Relaxed structures: R-3m CdCl2(0001) on R-3m Sr2NI(11-20)

8 cells of CdCl2(0001) on 2 of Sr2NI(11-20), with [1-210] along [1-10-1]; the film is strained by +4.8% and −0.2% in the plane and −2.1% along its normal. The learned potential PET-MAD placed the film on the substrate, for up to three pairs of terminations. DFT then relaxed up to 6 Å on each side of the interface, with the rest of the substrate held and the rest of the film rigid, and the same atoms of each slab alone.

The interface (32 Cd, 64 Cl, 18 I, 18 N and 36 Sr atoms), relaxed in r2SCAN+rVV10:
168
Lattice="2.311 7.7118 0 -13.8658 0 0 0 0 53.76" pbc="T T F"
I -9.245 3.849 7.194
I -2.312 3.849 7.194
Sr -11.874 1.201 7.723
Sr -4.941 1.201 7.723
Sr -6.614 6.509 7.722
Sr 0.319 6.509 7.722
N -6.94 0.003 8.184
N -0.007 0.003 8.184
N -10.405 0.005 9.517
N -3.472 0.005 9.517
I -5.781 3.855 9.546
I 1.152 3.855 9.546
Sr -8.163 1.419 9.682
Sr -1.23 1.419 9.682
Sr -10.332 6.296 9.684
Sr -3.399 6.296 9.684
Sr -11.611 1.29 11.656
Sr -4.678 1.29 11.656
I -9.246 3.854 11.678
I -2.313 3.854 11.678
Sr -6.88 6.424 11.656
Sr 0.053 6.424 11.656
N -4.623 7.711 11.788
N 2.31 7.711 11.788
N -10.399 0 13.662
N -3.466 0 13.662
Sr -8.088 1.315 13.662
Sr -1.155 1.315 13.662
I -5.777 3.856 13.662
I 1.155 3.856 13.662
Sr -10.399 6.397 13.662
Sr -3.466 6.397 13.662
N -6.933 0 15.663
N 0 0 15.663
Sr -11.555 1.315 15.663
Sr -4.622 1.315 15.663
I -9.244 3.856 15.663
I -2.311 3.856 15.663
Sr -6.933 6.397 15.663
Sr 0 6.397 15.663
N -10.399 0 17.665
N -3.466 0 17.665
Sr -8.088 1.315 17.665
Sr -1.155 1.315 17.665
I -5.777 3.856 17.665
I 1.155 3.856 17.665
Sr -10.399 6.397 17.665
Sr -3.466 6.397 17.665
N -6.928 0.001 19.536
N 0 0.001 19.538
I -9.234 3.857 19.622
I -2.315 3.853 19.625
Sr -11.599 1.294 19.68
Sr -4.674 1.283 19.696
Sr -6.875 6.424 19.686
Sr 0.052 6.42 19.691
Sr -8.173 1.429 21.64
Sr -1.241 1.424 21.633
Sr -10.302 6.294 21.626
Sr -3.355 6.27 21.655
N -10.388 0.007 21.779
I -5.755 3.838 21.826
I 1.15 3.873 21.785
N -1.148 7.698 21.819
N -13.841 0.016 23.101
N -4.623 7.697 23.098
Sr -11.84 1.233 23.611
Sr -6.629 6.491 23.605
Sr -4.946 1.176 23.669
Sr 0.347 6.526 23.664
I -2.249 3.792 23.915
I -9.289 3.898 23.866
Cl -1.518 1.159 26.662
Cl -11.608 2.187 26.692
Cl -0.2 5.269 26.664
Cl -6.73 7.053 26.698
Cl -5.201 0.336 26.752
Cl -4.301 4.172 26.804
Cl -10.417 6.128 26.768
Cl -7.753 3.132 26.943
Cd -1.97 3.53 27.773
Cd -13.253 0.622 28.165
Cd -9.477 1.593 28.197
Cd -12.059 4.52 28.169
Cd -8.349 5.428 28.213
Cd -4.559 6.407 28.161
Cd -0.803 7.418 28.277
Cd -5.73 2.584 28.448
Cl 0.086 2.914 29.376
Cl -2.396 5.689 29.432
Cl -11.098 0.016 29.542
Cl -3.512 1.97 29.546
Cl -7.357 0.842 29.597
Cl -10.001 3.809 29.568
Cl -6.231 4.915 29.643
Cl 1.344 6.741 29.59
Cl -13.316 0.667 32.443
Cl -9.561 1.631 32.443
Cl -5.806 2.595 32.443
Cl -2.05 3.559 32.443
Cl -12.161 4.523 32.443
Cl -8.405 5.487 32.443
Cl -4.65 6.451 32.443
Cl -0.895 7.415 32.443
Cd -11.195 0.023 33.838
Cd -7.44 0.987 33.838
Cd -3.685 1.951 33.838
Cd 0.071 2.915 33.838
Cd -10.04 3.879 33.838
Cd -6.284 4.843 33.838
Cd -2.529 5.807 33.838
Cd 1.226 6.771 33.838
Cl -5.318 0.344 35.232
Cl -1.562 1.308 35.232
Cl -11.673 2.272 35.232
Cl -7.918 3.236 35.232
Cl -4.162 4.2 35.232
Cl -0.407 5.164 35.232
Cl -10.518 6.128 35.232
Cl -6.762 7.092 35.232
Cl -11.198 0.024 38.11
Cl -7.443 0.988 38.11
Cl -3.687 1.952 38.11
Cl 0.068 2.916 38.11
Cl -10.042 3.88 38.11
Cl -6.287 4.844 38.11
Cl -2.532 5.808 38.11
Cl 1.224 6.772 38.11
Cd -5.322 0.344 39.505
Cd -1.566 1.308 39.505
Cd -11.677 2.272 39.505
Cd -7.921 3.236 39.505
Cd -4.166 4.2 39.505
Cd -0.411 5.164 39.505
Cd -10.521 6.128 39.505
Cd -6.766 7.092 39.505
Cl -13.31 0.665 40.899
Cl -9.555 1.629 40.899
Cl -5.799 2.593 40.899
Cl -2.044 3.557 40.899
Cl -12.154 4.521 40.899
Cl -8.399 5.485 40.899
Cl -4.644 6.449 40.899
Cl -0.888 7.413 40.899
Cl -5.408 0.377 43.815
Cl -1.653 1.341 43.815
Cl -11.763 2.304 43.815
Cl -8.008 3.268 43.815
Cl -4.253 4.232 43.815
Cl -0.497 5.196 43.815
Cl -10.608 6.16 43.815
Cl -6.853 7.124 43.815
Cd -13.401 0.698 45.209
Cd -9.646 1.662 45.209
Cd -5.89 2.626 45.209
Cd -2.135 3.59 45.209
Cd -12.246 4.554 45.209
Cd -8.49 5.518 45.209
Cd -4.735 6.482 45.209
Cd -0.979 7.446 45.209
Cl -11.286 0.056 46.612
Cl -7.531 1.02 46.612
Cl -3.775 1.984 46.612
Cl -0.02 2.948 46.612
Cl -10.13 3.912 46.612
Cl -6.375 4.876 46.612
Cl -2.62 5.84 46.612
Cl 1.136 6.804 46.612

The strained slab of R-3m CdCl2(0001) alone (32 Cd and 64 Cl atoms), relaxed in r2SCAN+rVV10:
96
Lattice="2.311 7.7118 0 -13.8658 0 0 0 0 33.6" pbc="T T F"
Cl -5.204 0.306 6.851
Cl -1.449 1.27 6.851
Cl -11.559 2.233 6.851
Cl -7.804 3.197 6.851
Cl -4.048 4.162 6.851
Cl -0.293 5.125 6.851
Cl -10.404 6.089 6.851
Cl -6.648 7.053 6.851
Cd -13.196 0.628 8.25
Cd -9.441 1.592 8.25
Cd -5.685 2.556 8.25
Cd -1.93 3.52 8.25
Cd -12.041 4.484 8.25
Cd -8.285 5.448 8.25
Cd -4.53 6.412 8.25
Cd -0.775 7.376 8.25
Cl -7.322 0.949 9.641
Cl -3.566 1.913 9.641
Cl 0.189 2.877 9.641
Cl -9.922 3.841 9.641
Cl -6.166 4.805 9.641
Cl -2.411 5.769 9.641
Cl 1.344 6.733 9.641
Cl -8.766 7.697 9.641
Cl -13.284 0.66 12.58
Cl -9.528 1.624 12.58
Cl -5.773 2.588 12.58
Cl -2.018 3.552 12.58
Cl -12.128 4.516 12.58
Cl -8.373 5.48 12.58
Cl -4.618 6.444 12.58
Cl -0.862 7.408 12.58
Cd -11.163 0.017 13.975
Cd -7.407 0.981 13.975
Cd -3.652 1.945 13.975
Cd 0.103 2.909 13.975
Cd -10.007 3.873 13.975
Cd -6.252 4.837 13.975
Cd -2.497 5.801 13.975
Cd 1.259 6.764 13.975
Cl -5.285 0.337 15.369
Cl -1.53 1.301 15.369
Cl -11.641 2.265 15.369
Cl -7.885 3.229 15.369
Cl -4.13 4.193 15.369
Cl -0.375 5.157 15.369
Cl -10.485 6.121 15.369
Cl -6.73 7.085 15.369
Cl -11.165 0.018 18.248
Cl -7.41 0.982 18.248
Cl -3.655 1.946 18.248
Cl 0.101 2.909 18.248
Cl -10.01 3.873 18.248
Cl -6.255 4.837 18.248
Cl -2.499 5.801 18.248
Cl 1.256 6.765 18.248
Cd -5.289 0.338 19.642
Cd -1.534 1.302 19.642
Cd -11.644 2.266 19.642
Cd -7.889 3.23 19.642
Cd -4.134 4.194 19.642
Cd -0.378 5.158 19.642
Cd -10.489 6.122 19.642
Cd -6.733 7.086 19.642
Cl -13.277 0.658 21.037
Cl -9.522 1.622 21.037
Cl -5.767 2.586 21.037
Cl -2.011 3.55 21.037
Cl -12.122 4.514 21.037
Cl -8.367 5.478 21.037
Cl -4.611 6.442 21.037
Cl -0.856 7.406 21.037
Cl -5.376 0.37 23.952
Cl -1.62 1.334 23.952
Cl -11.731 2.298 23.952
Cl -7.976 3.262 23.952
Cl -4.22 4.226 23.952
Cl -0.465 5.19 23.952
Cl -10.575 6.154 23.952
Cl -6.82 7.118 23.952
Cd -13.368 0.691 25.346
Cd -9.613 1.655 25.346
Cd -5.858 2.619 25.346
Cd -2.102 3.583 25.346
Cd -12.213 4.547 25.346
Cd -8.458 5.511 25.346
Cd -4.702 6.475 25.346
Cd -0.947 7.439 25.346
Cl -11.253 0.049 26.749
Cl -7.498 1.013 26.749
Cl -3.743 1.977 26.749
Cl 0.013 2.941 26.749
Cl -10.098 3.905 26.749
Cl -6.343 4.869 26.749
Cl -2.587 5.833 26.749
Cl 1.168 6.797 26.749
